Relaxed surfaces of AsBi4Mg5Y15Se15 (R-3m)

Miller indices refer to the conventional cell with roughly a = 8.3 Å, c = 50.8 Å. A slab's termination, or an adsorbate's site, needn't be the most stable one. Unless it was free, the lattice is the bulk crystal's, which may come from another functional.

A (01-15) slab (2 As, 8 Bi, 10 Mg, 30 Se and 30 Y atoms), relaxed in r2SCAN+rVV10 with the first 40 atoms held:
80
Lattice="8.2912 0 0 4.1456 20.7379 0 0 0 24.3606" pbc="T T F"
Y 4.146 12.449 10.5
Mg 8.291 12.419 10.649
Mg 4.146 16.563 10.647
Y 8.291 16.593 10.622
Mg 4.146 0.01 10.673
Y 8.291 0.01 10.673
Se 2.073 2.097 10.683
Se 6.219 2.097 10.683
Y 4.146 4.165 10.725
Mg 8.291 4.195 10.699
Se 2.076 6.25 10.685
Se 6.216 6.25 10.685
Mg 4.146 8.339 10.697
Se 6.218 10.379 10.673
Se 10.364 10.379 10.673
Se 6.221 14.507 10.662
Se 10.361 14.507 10.662
Se 6.218 18.66 10.664
Se 10.364 18.66 10.664
Y 8.291 8.308 10.846
Bi 4.146 12.326 13.514
Se 4.146 0.025 13.615
Bi 8.291 0.049 13.631
Y 2.106 2.126 13.61
Y 6.185 2.126 13.61
Se 8.291 4.176 13.621
Y 1.952 6.357 13.608
Y 6.339 6.357 13.608
Se 4.146 8.307 13.605
As 8.291 8.307 13.605
Y 6.339 10.257 13.603
Y 10.243 10.257 13.603
Se 8.291 12.438 13.59
Y 6.185 14.488 13.6
Y 10.397 14.488 13.6
Se 4.146 16.589 13.596
Bi 8.291 16.565 13.579
Y 6.218 18.676 13.605
Y 10.364 18.676 13.605
Bi 4.146 4.288 13.696
Bi 0 0 7.121
Bi 4.146 4.189 7.128
Bi 8.291 8.376 7.139
Bi 8.291 16.525 7.126
As 4.146 12.439 7.501
Y 2.074 2.094 7.935
Y 6.217 2.093 7.936
Y 2.056 6.264 7.933
Y 6.236 6.264 7.933
Y 2.152 10.465 7.919
Y 6.139 10.465 7.92
Y 6.136 14.427 7.909
Y 10.446 14.427 7.91
Y 6.234 18.649 7.913
Y 10.348 18.649 7.913
Se 4.145 0.006 8.035
Se 4.146 8.326 8.044
Se 8.291 12.443 7.991
Se 4.146 16.574 7.999
Se 8.291 4.18 8.058
Mg 4.145 0.016 16.34
Mg 8.291 4.196 16.336
Mg 4.146 8.285 16.306
Y 8.291 8.307 16.3
Mg 8.291 12.4 16.296
Mg 4.146 16.594 16.316
Y 4.146 12.43 16.415
Y 8.291 0.019 16.51
Y 8.292 16.589 16.467
Se 2.07 2.11 16.63
Se 6.222 2.11 16.628
Y 4.146 4.179 16.557
Se 2.068 6.261 16.608
Se 6.224 6.262 16.61
Se 6.224 10.371 16.574
Se 10.357 10.372 16.576
Se 6.218 14.495 16.584
Se 10.365 14.496 16.582
Se 6.217 18.666 16.609
Se 10.366 18.666 16.611

A (01-15) slab (2 As, 8 Bi, 10 Mg, 30 Se and 30 Y atoms), relaxed in r2SCAN+rVV10 with the first 20 atoms held:
80
Lattice="8.2912 0 0 4.1456 20.7379 0 0 0 26.9066" pbc="T T F"
Y 8.291 16.593 13.392
Y 0 -0.001 13.514
Mg 4.146 16.563 13.542
Mg 8.291 20.707 13.539
Se 2.073 2.066 13.556
Se 6.218 2.066 13.556
Y 4.146 4.154 13.566
Mg 8.291 4.154 13.566
Se 2.073 6.241 13.575
Se 6.218 6.241 13.575
Mg 4.146 8.338 13.592
Y 8.291 8.308 13.617
Se 6.221 10.394 13.577
Se 10.361 10.394 13.577
Mg 8.291 12.482 13.59
Se 6.218 14.522 13.566
Se 10.364 14.522 13.566
Se 6.216 18.651 13.554
Se 10.367 18.651 13.554
Y 4.146 12.452 13.739
Se 2.371 2.042 7.697
Se 5.921 2.042 7.697
Y 4.146 4.363 7.739
Se 2.211 6.486 7.694
Se 6.08 6.486 7.694
Se 2.084 10.391 7.734
Se 6.209 10.392 7.735
Se 6.351 14.286 7.717
Se 10.232 14.286 7.717
Se 6.53 18.643 7.714
Se 10.054 18.644 7.714
Y 8.291 8.312 7.786
Y 4.146 12.462 7.81
Mg 8.291 1.323 7.876
Mg 4.146 0.011 8.031
Y 8.292 16.411 7.953
Mg 4.145 8.297 8.067
Mg 8.291 12.487 8.077
Mg 4.146 18.362 8.326
Bi 4.146 20.585 10.332
Bi 4.146 4.138 10.61
Y 6.306 14.638 10.647
Y 10.277 14.638 10.645
As 8.291 16.531 10.647
Y 2.026 2.078 10.685
Y 6.265 2.078 10.684
Y 2.045 6.214 10.659
Y 6.246 6.214 10.66
Bi 8.291 8.341 10.664
Y 2.101 10.409 10.703
Y 6.19 10.409 10.702
Bi 4.146 12.558 10.703
Se 4.146 16.634 10.72
Y 6.417 18.538 10.719
Y 10.166 18.537 10.719
Se 4.146 0.026 10.829
Se 4.146 8.318 10.834
Se 8.291 12.452 10.833
Se 8.291 4.15 10.878
Se 8.291 4.153 16.198
Se 4.146 8.304 16.21
Se 8.291 12.45 16.197
Se 4.146 16.586 16.172
Se 8.291 20.721 16.173
Y 2.071 2.063 16.298
Y 6.221 2.063 16.299
Y 2.07 6.244 16.323
Y 6.221 6.244 16.322
Y 6.23 18.634 16.299
Y 10.353 18.634 16.298
Y 2.162 10.478 16.422
Y 6.128 10.478 16.423
Y 6.146 14.427 16.39
Y 10.437 14.426 16.391
As 4.146 12.471 16.45
Bi 4.146 4.146 17.115
Bi 8.291 8.351 17.103
Bi 8.291 16.54 17.105
Bi 4.146 20.716 17.105
Y 4.146 12.374 19.087

A (01-18) slab (3 As, 12 Bi, 15 Mg, 45 Se and 45 Y atoms), relaxed in r2SCAN+rVV10 with the first 48 atoms held:
120
Lattice="8.2912 0 0 0 25.5633 0 0 0 29.4723" pbc="T T F"
Y 1.952 5.948 11.92
Y 6.339 5.948 11.92
Se 2.073 18.861 11.963
Se 6.218 18.861 11.963
Bi 4.146 7.982 12.308
Se 0 8.075 12.407
Y 0 20.863 12.478
Mg 4.146 20.899 12.46
Y 2.106 10.068 12.888
Y 6.185 10.068 12.888
Se 2.07 22.903 12.917
Se 6.221 22.903 12.917
Bi 0 12.094 13.344
Se 4.146 12.113 13.365
Mg 0 24.933 13.408
Y 4.146 24.869 13.547
Se 2.073 1.361 13.853
Se 6.218 1.361 13.853
Y 2.073 14.142 13.853
Y 6.218 14.142 13.853
Y 0 3.416 14.16
Mg 4.146 3.352 14.298
Se 0 16.172 14.341
Bi 4.146 16.191 14.363
Se 2.076 5.382 14.789
Se 6.216 5.382 14.789
Y 2.04 18.217 14.819
Y 6.251 18.217 14.819
Mg 0 7.386 15.246
Y 4.146 7.421 15.229
Se 4.146 20.21 15.299
Bi 0 20.302 15.399
Se 2.073 9.424 15.744
Se 6.219 9.424 15.744
Y 2.194 22.337 15.787
Y 6.098 22.337 15.787
Y 0 11.453 16.232
Mg 4.146 11.453 16.232
Se 0 24.235 16.232
As 4.146 24.235 16.232
Y 2.194 0.57 16.677
Y 6.098 0.57 16.677
Se 2.073 13.483 16.72
Se 6.219 13.483 16.72
Bi 0 2.604 17.065
Se 4.146 2.696 17.165
Mg 0 15.52 17.217
Y 4.146 15.485 17.235
Y 4.146 1.058 7.848
Mg 0 24.99 7.764
Se 4.146 13.534 7.9
Bi 4.146 17.545 8.117
Se 2.212 3.022 8.219
Se 6.08 3.022 8.219
Y 2.027 15.329 8.411
Y 6.265 15.329 8.411
Y 0 4.738 8.863
Se 0 17.424 8.86
Bi 0 21.637 8.892
Mg 4.146 4.708 8.975
Se 2.04 6.796 9.043
Se 6.251 6.796 9.043
Y 2.076 19.463 9.274
Y 6.216 19.463 9.274
Y 4.146 8.693 9.533
Mg 0 8.614 9.771
Se 4.146 21.459 9.868
Se 2.018 10.666 9.959
Se 6.273 10.666 9.959
Mg 4.146 12.334 10.123
Y 2.056 23.502 10.115
Y 6.235 23.502 10.115
Y 0 12.793 10.423
Bi 4.146 0.046 10.565
Se 0 25.504 10.836
Y 1.945 2.109 11.017
Y 6.346 2.109 11.017
Se 2.013 14.859 11.118
Se 6.278 14.859 11.118
Y 4.146 16.854 11.401
As 0 4.029 11.464
Mg 0 16.74 11.458
Se 4.146 4.012 11.641
Y 2.058 4.689 17.598
Y 6.233 4.689 17.598
Se 2.049 17.513 17.594
Se 6.242 17.513 17.594
Se 0 6.775 17.935
Bi 4.146 6.755 18.13
Mg 4.146 19.668 18.12
Y 0 19.541 18.265
Se 2.187 21.472 18.495
Se 6.104 21.472 18.495
Y 2.057 8.839 18.724
Y 6.234 8.839 18.724
Se 4.146 10.902 18.85
Y 4.146 23.612 19.092
Y 2.126 12.957 19.422
Y 6.165 12.957 19.422
Se 2.119 0.088 19.579
Se 6.172 0.088 19.579
Bi 0 10.846 19.61
Mg 4.146 1.991 19.791
Se 0 14.946 19.796
Y 0 1.992 19.911
Y 1.981 16.985 20.321
Y 6.31 16.985 20.321
Se 2.134 3.862 20.429
Se 6.157 3.862 20.429
Mg 0 23.605 20.628
Mg 0 6.316 20.684
Bi 4.146 14.822 20.72
Se 4.146 18.88 20.695
Y 4.146 5.978 20.95
As 0 18.872 21.147
Y 2.106 20.853 21.182
Y 6.185 20.853 21.182
Se 2.027 7.698 21.331
Se 6.264 7.698 21.331
Bi 4.146 22.883 22.158

A (01-12) slab (2 As, 8 Bi, 10 Mg, 30 Se and 30 Y atoms), relaxed in r2SCAN+rVV10:
80
Lattice="8.2912 0 0 0 17.6 0 0 0 29.1194" pbc="T T F"
Se 6.194 0.522 7.82
Bi 8.278 7.95 7.971
Y 5.865 9.692 8.047
Mg 3.608 0.419 8.16
Y 0.059 16.597 8.602
Se 4.048 7.833 8.682
Se 2.168 14.635 9.084
Bi 4.095 3.766 9.159
Y 1.977 5.956 9.245
Y 6.216 5.956 9.243
Se 6.636 14.347 9.188
Y 4.272 12.758 9.644
Se 8.262 4.021 9.955
Mg 0.394 13.037 10.07
Y 6.302 1.883 10.311
Y 1.985 1.982 10.496
Se 2.025 10.896 10.471
Se 6.071 10.653 10.609
Y 8.277 8.841 11.035
Mg 3.892 8.996 11.047
As 0.036 0.062 11.105
Se 4.194 0.139 11.364
Y 6.363 15.78 11.775
Y 2.064 15.855 11.796
Se 6.292 6.798 11.887
Se 2.076 6.892 11.857
Y 4.146 4.818 12.337
Bi 4.182 13.804 12.422
Mg 8.221 4.868 12.497
Se 0.057 13.793 12.693
Se 6.224 2.903 13.105
Se 2.067 2.953 13.163
Y 6.199 11.773 13.244
Y 2.137 11.801 13.274
Y 0.034 0.955 13.764
Mg 4.248 0.934 13.863
Bi 0.024 9.825 13.907
Se 4.155 9.804 13.917
Y 2.09 7.826 14.562
Y 6.235 7.821 14.557
Se 2.131 16.649 14.564
Se 6.276 16.598 14.555
Se 0.009 5.843 15.203
Bi 4.17 5.822 15.212
Mg 0.102 14.714 15.256
Y 4.18 14.692 15.356
Y 6.282 3.846 15.845
Y 2.054 3.874 15.875
Se 2.079 12.744 16.014
Se 6.212 12.694 15.956
Se 4.203 1.854 16.427
Mg 4.075 10.779 16.622
Bi 0.036 1.843 16.697
Y 0.001 10.829 16.782
Se 2.147 8.849 17.232
Se 6.221 8.755 17.262
Y 6.21 17.392 17.323
Y 2.217 17.467 17.345
Se 0.049 15.508 17.756
As 4.182 15.585 18.014
Mg 8.037 6.651 18.072
Y 4.131 6.806 18.085
Se 1.925 4.994 18.51
Se 6.171 4.751 18.648
Y 6.131 13.665 18.624
Y 2.157 13.764 18.808
Mg 4.54 2.61 19.049
Se 4.116 11.626 19.165
Y 0.127 2.889 19.476
Se 2.49 1.3 19.931
Y 2.07 9.691 19.876
Y 6.123 9.691 19.875
Se 6.313 1.012 20.035
Bi 8.241 11.881 19.961
Se 8.194 7.814 20.438
Y 4.205 16.65 20.517
Mg 7.754 15.228 20.96
Y 1.72 5.955 21.073
Bi 4.132 7.697 21.149
Se 2.048 15.125 21.299
